Relaxed structures from a DFT study of Al on Si's site next to B on Si's site in Si (Fd-3m)

They can include metastable forms and reference structures, such as a clean host or a free molecule. Learned potentials proposed many of the starting structures, and made any amorphous part.

A periodic cell (AlBSi254), relaxed in HSE06:
256
Lattice="-10.8781 10.8781 10.8781 10.8781 -10.8781 10.8781 10.8781 10.8781 -10.8781" pbc="T T T"
Si 9.518 9.518 -9.519
Si 10.883 8.162 -8.16
Si 8.159 10.877 -8.158
Si 9.528 6.807 -6.798
Si 6.804 9.517 -6.794
Si 5.444 5.439 -5.439
Si 10.881 5.442 -5.436
Si 8.17 8.16 -5.43
Si 9.522 4.082 -4.077
Si 14.959 4.094 -4.065
Si 6.803 6.799 -4.077
Si 12.238 6.804 -4.076
Si 4.079 9.517 -4.08
Si 9.534 9.518 -4.064
Si 6.791 12.239 -4.089
Si 5.444 2.719 -2.72
Si 10.881 2.722 -2.716
Si 16.317 2.722 -2.717
Si 8.164 5.443 -2.716
Si 13.591 5.461 -2.697
Si 5.44 8.158 -2.719
Si 10.906 8.164 -2.692
Si 2.72 10.878 -2.72
Si 8.147 10.879 -2.733
Si 5.437 13.607 -2.731
Si 2.719 16.304 -2.708
Si 9.528 1.361 -1.352
Si 14.957 1.358 -1.359
Si 6.803 4.081 -1.359
Si 12.238 4.083 -1.355
Si 4.081 6.795 -1.363
Si 9.526 6.803 -1.355
Si 1.361 9.518 -1.359
Si 6.8 9.518 -1.36
Si 4.081 12.243 -1.365
Si 9.502 12.236 -1.381
Si 1.359 14.947 -1.352
Si 5.442 0.003 -0.001
Si 10.883 -0.001 0.004
Si 2.719 2.72 -0.001
Si 8.17 2.729 0.002
Si 13.599 2.72 0.001
Si 5.44 5.439 0
Si 10.906 5.467 0.006
Si 2.721 8.157 -0.001
Si 8.163 8.162 0.004
Si -0.001 10.877 0.001
Si 5.44 10.881 -0.003
Si 10.862 10.889 -0.025
Si 2.72 13.592 0.004
Si 2.716 19.034 -0.001
Si 4.078 -1.359 1.357
Si 9.518 -1.361 1.36
Si 14.956 -1.363 1.361
Si 1.353 1.366 1.358
Si 6.804 1.365 1.358
Si 12.24 1.359 1.363
Si 17.676 1.358 1.36
Si 4.079 4.079 1.359
Si 9.534 4.095 1.36
Si 14.951 4.081 1.366
Si 1.361 6.799 1.36
Si 6.8 6.799 1.36
Si 12.279 6.837 1.36
Si -1.362 9.524 1.366
Si 4.082 9.519 1.361
Si 9.531 9.517 1.359
Si 1.36 12.236 1.363
Si 6.802 12.238 1.36
Si 4.08 14.957 1.36
Si 1.355 17.671 1.358
Si 10.877 -2.721 2.72
Si 16.32 -2.721 2.723
Si 2.716 0.003 2.719
Si 8.159 0 2.719
Si 13.595 -0.001 2.722
Si -0.009 2.728 2.721
Si 5.435 2.714 2.719
Si 10.879 2.721 2.721
Si 16.316 2.72 2.718
Si 2.72 5.438 2.72
Si 8.147 5.426 2.72
Si 13.592 5.445 2.725
Si 10.862 8.133 2.731
Si -0.001 8.16 2.718
Si 5.44 8.156 2.723
Si -2.726 10.883 2.725
Si 2.72 10.881 2.722
Si 8.163 10.874 2.716
Si -0.002 13.597 2.721
Si 5.44 13.598 2.72
Si -2.706 16.328 2.72
Si 2.719 16.317 2.719
Si 4.079 -4.079 4.078
Si 1.361 -1.357 4.079
Si 6.798 -1.36 4.078
Si 12.232 -1.362 4.085
Si -1.362 1.361 4.08
Si 4.076 1.358 4.079
Si 9.516 1.36 4.08
Si 14.954 1.359 4.078
Si 1.359 4.081 4.079
Si 6.791 4.069 4.08
Si 12.235 4.078 4.082
Si -1.363 6.804 4.079
Si 4.081 6.793 4.084
Si 9.502 6.777 4.077
Si 12.262 9.449 4.055
Si 1.36 9.521 4.078
Si 6.802 9.518 4.079
Si -1.359 12.24 4.082
Si 4.081 12.244 4.086
Si -4.058 14.974 4.077
Si 1.359 14.959 4.08
Si 5.438 -5.437 5.442
Si 2.721 -2.719 5.44
Si 8.156 -2.719 5.442
Si 13.597 -2.721 5.44
Si 0 0.001 5.44
Si 5.438 -0.002 5.44
Si 10.869 0.001 5.448
Si 16.313 -0.001 5.434
Si -2.723 2.722 5.436
Si 2.718 2.719 5.441
Si 8.155 2.717 5.442
Si 13.597 2.721 5.439
Si -0.003 5.442 5.436
Si 5.437 5.427 5.448
Si 10.874 5.435 5.443
Si -2.748 8.164 5.411
Si 2.72 8.162 5.434
Si 8.159 8.154 5.439
Si -0.002 10.879 5.439
Si 5.44 10.879 5.44
Si -2.716 13.601 5.443
Si 2.718 13.606 5.448
Si 13.586 8.133 5.455
Si -5.414 10.889 5.455
Si 6.795 -4.076 6.804
Si 12.237 -4.086 6.796
Si 4.073 -1.354 6.801
Si 9.504 -1.362 6.813
Si 1.357 1.362 6.798
Si 6.794 1.359 6.802
Si 12.237 1.36 6.801
Si -1.363 4.082 6.795
Si 4.079 4.063 6.815
Si 9.516 4.075 6.802
Si 14.957 4.095 6.783
Si -4.084 6.803 6.791
Si 1.359 6.807 6.789
Si 6.798 6.794 6.801
Si 12.24 6.777 6.816
Si -1.376 9.518 6.783
Si 4.08 9.518 6.799
Si 9.532 9.514 6.785
Si -4.058 12.236 6.816
Si 1.359 12.239 6.801
Si 6.805 12.238 6.796
Si 2.719 5.45 8.145
Si -0.01 8.16 8.147
Si 8.155 -5.435 8.162
Si 13.6 -5.446 8.152
Si 5.426 -2.707 8.176
Si 10.875 -2.719 8.161
Si 2.714 0.005 8.165
Si 8.136 0.007 8.181
Si -0.004 2.723 8.155
Si 5.433 2.692 8.187
Si 10.875 2.717 8.162
Si -2.723 5.443 8.153
Si 8.155 5.433 8.162
Si -5.443 8.162 8.154
Si 5.439 8.157 8.159
Si 10.878 8.154 8.158
Si -8.155 10.874 8.155
Si -2.706 10.879 8.17
Si 2.719 10.877 8.158
Si 8.165 10.875 8.152
Si 6.796 -6.794 9.522
Si 12.237 -6.802 9.512
Si 9.513 -4.076 9.522
Si 9.515 1.359 9.523
Si -4.08 4.081 9.514
Si 1.362 4.096 9.497
Si 6.794 4.071 9.523
Si -6.799 6.799 9.517
Si -1.362 6.799 9.514
Si 4.079 6.797 9.519
Si 9.516 6.794 9.519
Si -4.08 9.518 9.517
Si 1.355 9.517 9.513
Si 6.802 9.516 9.515
Si -6.799 12.238 9.515
Si 4.073 -4.047 9.55
Si 1.401 -1.36 9.557
Si 6.767 -1.353 9.55
Si 4.079 1.318 9.557
Si 10.877 -10.878 10.877
Si 8.156 -8.156 10.879
Si 5.426 -5.422 10.891
Si 10.875 -5.437 10.879
Si 8.142 -2.707 10.891
Si -2.72 2.719 10.873
Si 2.708 2.735 10.853
Si 8.131 2.692 10.884
Si -5.439 5.439 10.877
Si 0 5.439 10.873
Si 5.435 5.434 10.882
Si 10.869 5.427 10.88
Si -2.72 8.158 10.877
Si 2.716 8.157 10.876
Si 8.158 8.157 10.878
Si 5.44 10.876 10.877
Si 2.835 -2.572 11.026
Si 5.291 -0.116 11.026
B 4.277 -1.558 12.04
Si 9.504 -6.784 12.236
Si 6.767 -4.047 12.244
Si 1.384 1.335 12.169
Si 6.76 1.318 12.238
Si -1.346 4.065 12.234
Si 4.08 4.066 12.237
Si 9.503 4.063 12.238
Si -4.076 6.795 12.236
Si 1.36 6.795 12.238
Si 6.799 6.797 12.238
Si 5.291 -2.572 13.482
Al 2.844 -0.125 13.473
Si 8.136 -5.417 13.604
Si 0.029 2.69 13.575
Si 5.464 2.735 13.609
Si -2.713 5.432 13.595
Si 2.723 5.435 13.594
Si -5.438 8.157 13.596
Si 4.079 -4.041 14.916
Si 6.76 -1.36 14.916
Si -1.338 1.346 14.944
Si 4.148 1.335 14.933
Si 1.373 4.057 14.944
Si 6.794 -6.796 14.957
Si -4.073 4.076 14.958
Si -1.357 6.792 14.958
Si 4.079 6.795 14.958
Si 5.433 -5.411 16.29
Si 0.029 -0.023 16.289
Si -2.708 2.712 16.31
Si 2.742 2.691 16.289
Si 0.007 5.427 16.31
Si 4.08 -1.361 17.664
Si 1.373 1.346 17.655
Si -1.356 4.075 17.673
Si 4.083 4.066 17.663
Si 0.007 2.712 19.025
Si 1.36 -1.36 20.393
Si -1.357 1.36 20.39

A periodic cell (AlBSi254, charge -1, net moment 1 μB), relaxed in HSE06:
256
Lattice="-10.8781 10.8781 10.8781 10.8781 -10.8781 10.8781 10.8781 10.8781 -10.8781" pbc="T T T"
Si 9.518 9.519 -9.519
Si 8.158 10.879 -8.159
Si 12.235 9.515 -6.797
Si 10.874 5.437 -5.439
Si 8.149 8.157 -5.445
Si 5.444 10.88 -5.433
Si 5.435 16.305 -5.423
Si 14.954 4.086 -4.072
Si 6.794 6.794 -4.083
Si 12.233 6.799 -4.077
Si 4.079 9.518 -4.079
Si 9.507 9.517 -4.088
Si 6.809 12.236 -4.067
Si 4.081 14.949 -4.068
Si 10.874 2.72 -2.721
Si 16.319 2.725 -2.717
Si 8.155 5.437 -2.721
Si 13.598 5.452 -2.706
Si 5.44 8.157 -2.721
Si 10.862 8.163 -2.732
Si 2.718 10.878 -2.719
Si 8.176 10.879 -2.701
Si 5.44 13.591 -2.71
Si 14.958 1.363 -1.36
Si 6.794 4.075 -1.365
Si 12.233 4.081 -1.36
Si 4.078 6.791 -1.367
Si 9.516 6.795 -1.363
Si 6.802 9.516 -1.358
Si 12.219 9.503 -1.365
Si 4.079 12.234 -1.354
Si 0 0 -0.002
Si 2.719 2.719 -0.002
Si 8.149 2.713 -0.001
Si 13.598 2.724 0.001
Si 5.44 5.438 -0.001
Si 10.862 5.427 0.004
Si 2.718 8.154 -0.005
Si 8.163 8.159 0.001
Si 13.556 8.189 0.03
Si 5.441 10.876 0.003
Si 2.718 13.603 -0.005
Si 0.006 16.326 -0.001
Si 12.219 6.793 1.344
Si 4.081 -1.362 1.36
Si 9.518 -1.36 1.36
Si 14.959 -1.359 1.358
Si 1.359 1.361 1.36
Si 6.793 1.356 1.36
Si 12.235 1.362 1.357
Si 17.677 1.363 1.359
Si 4.079 4.08 1.359
Si 9.507 4.071 1.358
Si 14.954 4.088 1.364
Si 1.356 6.799 1.359
Si 6.802 6.8 1.358
Si 4.079 9.516 1.358
Si 9.532 9.515 1.357
Si 1.357 12.24 1.357
Si 6.804 12.236 1.363
Si -1.351 14.969 1.358
Si 4.08 14.958 1.36
Si 1.364 17.682 1.36
Si 10.878 -2.721 2.72
Si 2.72 -0.001 2.722
Si 8.158 0 2.721
Si 13.598 0.002 2.719
Si -0.003 2.723 2.72
Si 5.444 2.725 2.721
Si 10.879 2.723 2.72
Si 16.316 2.724 2.719
Si 2.718 5.44 2.719
Si 8.176 5.457 2.721
Si 13.598 5.458 2.719
Si -0.005 8.159 2.719
Si 5.441 8.162 2.718
Si 10.929 8.205 2.723
Si 2.717 10.878 2.719
Si 8.169 10.875 2.717
Si -0.004 13.597 2.72
Si 5.44 13.597 2.72
Si 2.72 16.318 2.721
Si -0.006 19.032 2.721
Si 4.08 -4.079 4.082
Si 9.519 -4.082 4.082
Si 6.799 -1.36 4.082
Si 12.237 -1.359 4.08
Si 17.672 -1.36 4.075
Si -1.359 1.359 4.081
Si 4.082 1.362 4.081
Si 9.519 1.362 4.079
Si 14.96 1.362 4.082
Si -4.079 4.081 4.084
Si 1.36 4.078 4.081
Si 6.809 4.092 4.077
Si 12.243 4.088 4.074
Si -1.362 6.799 4.084
Si 4.079 6.804 4.075
Si 9.551 6.831 4.071
Si -4.074 9.503 4.098
Si 1.357 9.515 4.082
Si 6.804 9.522 4.077
Si -1.369 12.233 4.074
Si 4.079 12.239 4.08
Si 1.358 14.956 4.079
Si -1.373 17.666 4.077
Si 5.44 -5.437 5.445
Si 2.72 -2.719 5.444
Si 8.156 -2.721 5.445
Si 13.597 -2.721 5.439
Si 0.001 0 5.442
Si 5.438 0 5.444
Si 10.875 0 5.442
Si -2.718 2.72 5.443
Si 2.719 2.719 5.442
Si 8.16 2.723 5.439
Si 13.597 2.723 5.438
Si 0 5.437 5.442
Si 5.44 5.448 5.433
Si 10.883 5.449 5.434
Si 2.718 8.154 5.445
Si 8.166 8.161 5.435
Si -0.004 10.879 5.438
Si 5.44 10.879 5.439
Si -2.73 13.593 5.434
Si 2.719 13.601 5.442
Si -2.707 8.163 5.455
Si 9.518 -6.799 6.799
Si 6.791 -4.071 6.811
Si 12.235 -4.082 6.798
Si 4.075 -1.356 6.808
Si 9.511 -1.356 6.806
Si 1.365 1.355 6.808
Si 6.799 1.364 6.801
Si 12.238 1.362 6.798
Si -1.355 4.075 6.806
Si 4.081 4.091 6.79
Si 9.523 4.087 6.794
Si -4.076 6.795 6.801
Si 1.361 6.788 6.811
Si 6.803 6.803 6.795
Si 12.246 6.831 6.766
Si -1.351 9.517 6.81
Si 4.08 9.519 6.799
Si 9.54 9.521 6.777
Si -4.112 12.229 6.766
Si 1.357 12.238 6.798
Si 6.802 12.24 6.798
Si -1.367 14.953 6.794
Si 13.597 -5.452 8.145
Si 5.435 2.735 8.146
Si 13.596 5.457 8.141
Si -2.738 10.879 8.141
Si 8.171 10.878 8.146
Si 8.155 -5.436 8.162
Si 5.429 -2.71 8.18
Si 10.872 -2.721 8.161
Si 2.72 -0.001 8.177
Si 8.145 -0.001 8.172
Si 0.005 2.715 8.169
Si 10.878 2.723 8.157
Si -2.718 5.437 8.162
Si 2.718 5.421 8.177
Si 8.16 5.442 8.157
Si -5.44 8.159 8.154
Si 0.006 8.157 8.168
Si 5.44 8.158 8.157
Si 10.882 8.161 8.151
Si 2.72 10.879 8.159
Si -5.442 13.593 8.151
Si 9.519 -9.516 9.515
Si 6.791 -6.786 9.526
Si 12.235 -6.8 9.515
Si 9.505 -4.071 9.526
Si 4.055 -4.049 9.549
Si 12.235 -1.36 9.518
Si 6.768 -1.336 9.549
Si 4.095 1.379 9.513
Si 9.516 1.364 9.518
Si -4.075 4.075 9.523
Si 6.802 4.081 9.515
Si 12.239 4.092 9.508
Si -6.797 6.8 9.515
Si -1.356 6.794 9.523
Si 4.081 6.796 9.52
Si 9.522 6.803 9.514
Si -4.081 9.516 9.515
Si 1.364 9.518 9.524
Si 6.806 9.519 9.511
Si -6.802 12.236 9.513
Si -1.373 12.236 9.508
Si -1.328 1.351 9.551
Si 1.368 4.047 9.551
Si 8.156 -8.153 10.877
Si 5.429 -5.417 10.888
Si 10.872 -5.437 10.877
Si 8.136 -2.71 10.888
Si 0.051 0.004 10.924
Si 5.409 0.042 10.908
Si 10.873 0 10.879
Si -2.712 2.715 10.881
Si 2.716 2.668 10.925
Si 8.171 2.735 10.882
Si -5.438 5.438 10.877
Si 0.004 5.431 10.881
Si 5.438 5.435 10.879
Si -8.157 8.162 10.876
Si -2.719 8.157 10.877
Si 2.721 8.156 10.881
Si 8.16 8.158 10.877
Si -5.442 10.876 10.876
Si -0.006 10.88 10.873
Si 5.443 10.879 10.874
Si 9.511 -6.792 12.241
Si 9.509 -1.356 12.242
Si 6.804 1.379 12.222
Si -1.338 4.057 12.241
Si 4.082 4.066 12.235
Si -4.072 6.791 12.239
Si 1.362 6.794 12.241
Si 6.797 6.796 12.236
Si 6.768 -4.049 12.262
Al 3.908 -1.188 12.409
Si 1.503 1.217 12.376
Si 8.145 -5.426 13.597
Si 5.409 -2.689 13.639
Si 8.139 -0.001 13.597
Si 0.038 2.681 13.583
Si 5.392 2.668 13.601
Si -2.707 5.426 13.598
Si 2.722 5.429 13.595
Si 8.14 5.421 13.599
Si -5.435 8.154 13.599
Si 5.436 8.156 13.596
B 2.579 0.14 13.738
Si 1.502 -1.222 14.815
Si 3.941 1.217 14.814
Si 6.766 4.047 14.949
Si 4.095 -4.085 14.977
Si -1.342 1.355 14.953
Si -4.077 4.078 14.96
Si 1.364 4.061 14.953
Si 4.076 6.794 14.955
Si 2.716 -2.673 16.266
Si 0.038 -0.015 16.279
Si 5.392 0.004 16.266
Si -2.712 2.716 16.313
Si 2.734 2.681 16.279
Si 0.004 5.432 16.313
Si 5.436 5.431 16.313
Si 4.082 -1.363 17.663
Si 1.364 1.355 17.659
Si 4.076 4.057 17.655
Si 2.722 -0.003 19.026
Si 0.004 2.716 19.029
Si 1.362 -1.357 20.392

A periodic cell (AlBSi254, charge -2), relaxed in HSE06:
256
Lattice="-10.8781 10.8781 10.8781 10.8781 -10.8781 10.8781 10.8781 10.8781 -10.8781" pbc="T T T"
Si 9.518 9.518 -9.52
Si 8.158 10.879 -8.159
Si 12.235 9.515 -6.796
Si 10.875 5.438 -5.438
Si 8.151 8.157 -5.443
Si 5.445 10.88 -5.433
Si 5.431 16.312 -5.431
Si 14.953 4.082 -4.077
Si 6.794 6.791 -4.085
Si 12.233 6.799 -4.075
Si 4.08 9.517 -4.079
Si 9.51 9.515 -4.084
Si 6.811 12.236 -4.065
Si 4.083 14.953 -4.071
Si 10.875 2.721 -2.721
Si 16.318 2.723 -2.718
Si 8.157 5.438 -2.72
Si 13.603 5.447 -2.712
Si 5.442 8.157 -2.72
Si 10.87 8.167 -2.725
Si 2.719 10.878 -2.719
Si 8.181 10.881 -2.698
Si 5.44 13.594 -2.712
Si 14.956 1.364 -1.359
Si 6.794 4.074 -1.367
Si 12.233 4.084 -1.36
Si 4.078 6.794 -1.365
Si 9.519 6.797 -1.362
Si 6.805 9.516 -1.358
Si 12.23 9.497 -1.35
Si 4.081 12.234 -1.355
Si 16.319 0.001 -0.002
Si 2.72 2.718 -0.004
Si 8.151 2.715 -0.002
Si 13.598 2.727 0.001
Si 5.442 5.439 -0.002
Si 10.87 5.434 0.008
Si 2.719 8.156 -0.002
Si 8.169 8.163 0.004
Si 5.444 10.877 0.003
Si 2.717 13.604 -0.006
Si 0.004 16.325 -0.001
Si 12.23 6.809 1.338
Si 4.08 -1.361 1.359
Si 9.518 -1.361 1.359
Si 14.959 -1.36 1.358
Si 1.361 1.359 1.359
Si 6.794 1.356 1.358
Si 12.235 1.363 1.356
Si 17.676 1.364 1.361
Si -1.363 4.082 1.364
Si 4.08 4.079 1.358
Si 9.51 4.074 1.356
Si 14.954 4.092 1.363
Si 1.356 6.8 1.361
Si 6.805 6.801 1.357
Si 4.08 9.517 1.358
Si 9.541 9.518 1.359
Si 1.356 12.241 1.356
Si 6.808 12.235 1.364
Si -1.355 14.966 1.356
Si 4.081 14.958 1.359
Si 1.363 17.682 1.358
Si 5.441 -2.722 2.72
Si 2.72 -0.001 2.721
Si 8.158 0 2.72
Si 13.599 0.002 2.718
Si 0 2.72 2.719
Si 5.445 2.726 2.721
Si 10.879 2.725 2.72
Si 16.316 2.727 2.719
Si 2.719 5.44 2.719
Si 8.181 5.461 2.722
Si 13.6 5.466 2.717
Si -0.007 8.16 2.719
Si 5.444 8.162 2.718
Si 10.948 8.218 2.73
Si 2.718 10.877 2.718
Si 8.177 10.879 2.72
Si -0.006 13.596 2.72
Si 5.443 13.596 2.719
Si 2.719 16.318 2.72
Si -0.006 19.031 2.721
Si 4.078 -4.078 4.083
Si 9.518 -4.081 4.082
Si 6.798 -1.359 4.083
Si 12.239 -1.36 4.078
Si 17.672 -1.361 4.076
Si -1.358 1.359 4.082
Si 4.082 1.362 4.082
Si 9.52 1.363 4.078
Si 14.961 1.363 4.082
Si -4.079 4.084 4.084
Si 1.361 4.077 4.082
Si 6.811 4.093 4.077
Si 12.246 4.093 4.071
Si -1.364 6.799 4.084
Si 4.081 6.804 4.076
Si 9.559 6.839 4.065
Si 1.356 9.515 4.082
Si 6.808 9.522 4.076
Si -1.373 12.23 4.071
Si 4.08 12.237 4.078
Si 1.356 14.956 4.078
Si -1.374 17.664 4.077
Si 5.44 -5.438 5.443
Si 2.72 -2.718 5.446
Si 8.157 -2.721 5.443
Si 13.598 -2.723 5.438
Si 0.001 0.001 5.445
Si 5.438 0 5.446
Si 10.878 -0.001 5.439
Si -2.718 2.721 5.442
Si 2.719 2.718 5.445
Si 8.16 2.723 5.44
Si 13.597 2.725 5.437
Si -0.001 5.438 5.442
Si 5.44 5.447 5.435
Si 10.884 5.453 5.433
Si -2.715 8.167 5.447
Si 2.717 8.153 5.445
Si 8.171 8.163 5.435
Si -0.006 10.879 5.437
Si 5.443 10.877 5.438
Si -2.733 13.592 5.433
Si 2.72 13.598 5.439
Si 9.517 -6.797 6.8
Si 6.792 -4.072 6.808
Si 12.235 -4.081 6.799
Si 4.076 -1.357 6.812
Si 9.516 -1.355 6.801
Si 1.367 1.352 6.812
Si 6.799 1.365 6.803
Si 12.239 1.363 6.797
Si -1.354 4.074 6.808
Si 4.083 4.088 6.794
Si 9.524 4.089 6.793
Si -4.077 6.797 6.798
Si 1.362 6.786 6.813
Si 6.806 6.804 6.793
Si 12.252 6.839 6.758
Si -1.355 9.515 6.807
Si 4.081 9.518 6.799
Si 9.537 9.53 6.78
Si -4.12 12.224 6.758
Si 1.356 12.237 6.797
Si 6.801 12.241 6.799
Si -1.369 14.952 6.793
Si 13.599 -5.448 8.149
Si 13.595 5.461 8.136
Si -5.443 8.163 8.148
Si 10.882 8.163 8.146
Si -2.741 10.881 8.136
Si 8.168 10.876 8.149
Si -5.443 13.594 8.146
Si 8.157 -5.437 8.16
Si 5.435 -2.716 8.177
Si 10.874 -2.721 8.16
Si 2.722 -0.002 8.185
Si 8.15 -0.005 8.167
Si 0.006 2.714 8.172
Si 5.431 2.728 8.154
Si 10.877 2.723 8.157
Si -2.719 5.438 8.16
Si 2.716 5.417 8.18
Si 8.159 5.441 8.158
Si 0.004 8.157 8.166
Si 5.44 8.156 8.158
Si 2.719 10.879 8.159
Si 9.518 -9.515 9.516
Si 6.792 -6.789 9.525
Si 12.235 -6.798 9.516
Si 4.056 -4.057 9.541
Si 9.509 -4.072 9.525
Si 12.234 -1.359 9.519
Si 6.776 -1.337 9.541
Si 4.101 1.367 9.528
Si 9.514 1.365 9.518
Si -4.072 4.074 9.523
Si 6.801 4.079 9.516
Si 12.24 4.093 9.506
Si -6.796 6.801 9.512
Si -1.354 6.791 9.523
Si 4.082 6.793 9.52
Si 9.524 6.804 9.511
Si -4.081 9.516 9.512
Si 1.363 9.517 9.523
Si 6.803 9.52 9.514
Si -6.803 12.235 9.509
Si -1.374 12.236 9.506
Si -1.319 1.346 9.559
Si 1.374 4.038 9.559
Si 8.157 -8.155 10.877
Si 5.435 -5.421 10.882
Si 10.874 -5.438 10.877
Si 2.719 -2.69 10.907
Si 8.14 -2.716 10.882
Si 0.069 0.01 10.938
Si 5.41 0.001 10.907
Si 10.871 0 10.879
Si 2.709 2.65 10.938
Si -2.707 2.716 10.882
Si 8.164 2.728 10.886
Si -5.438 5.439 10.875
Si 0.004 5.427 10.882
Si 5.435 5.429 10.882
Si -8.157 8.162 10.873
Si -2.719 8.157 10.875
Si 2.721 8.154 10.881
Si 8.159 8.156 10.877
Si -5.442 10.877 10.873
Si -0.006 10.88 10.872
Si 9.505 -1.357 12.241
Si 6.789 1.367 12.216
Si -1.341 4.06 12.25
Si 4.08 4.056 12.237
Si -4.075 6.794 12.239
Si 1.363 6.789 12.242
Si 6.797 6.793 12.235
Si 6.776 -4.057 12.261
Al 3.874 -1.154 12.443
Si 1.504 1.215 12.42
Si 8.15 -5.431 13.592
Si 5.409 -2.69 13.598
Si 8.132 -0.002 13.595
Si 5.379 2.65 13.608
Si 0.038 2.681 13.576
Si -2.71 5.43 13.596
Si 2.719 5.42 13.598
Si 8.137 5.417 13.601
Si 0.001 8.155 13.597
Si 5.436 8.154 13.596
B 2.634 0.085 13.683
Si 1.504 -1.178 14.813
Si 3.897 1.215 14.812
Si 6.758 4.038 14.943
Si 4.101 -4.07 14.965
Si 6.789 -1.381 14.965
Si -1.341 1.363 14.961
Si -4.077 4.08 14.96
Si 1.356 4.06 14.961
Si 4.075 6.789 14.954
Si 2.709 -2.66 16.248
Si 5.379 0.01 16.247
Si 0.038 -0.022 16.279
Si -2.714 2.716 16.313
Si 2.741 2.681 16.279
Si 0.004 5.433 16.313
Si 5.435 5.427 16.313
Si 4.08 -1.361 17.654
Si 1.356 1.363 17.658
Si 4.067 4.06 17.658
Si 2.719 0 19.018
Si 0.004 2.716 19.031
Si 1.363 -1.356 20.387
Si 0.001 -0.001 21.752
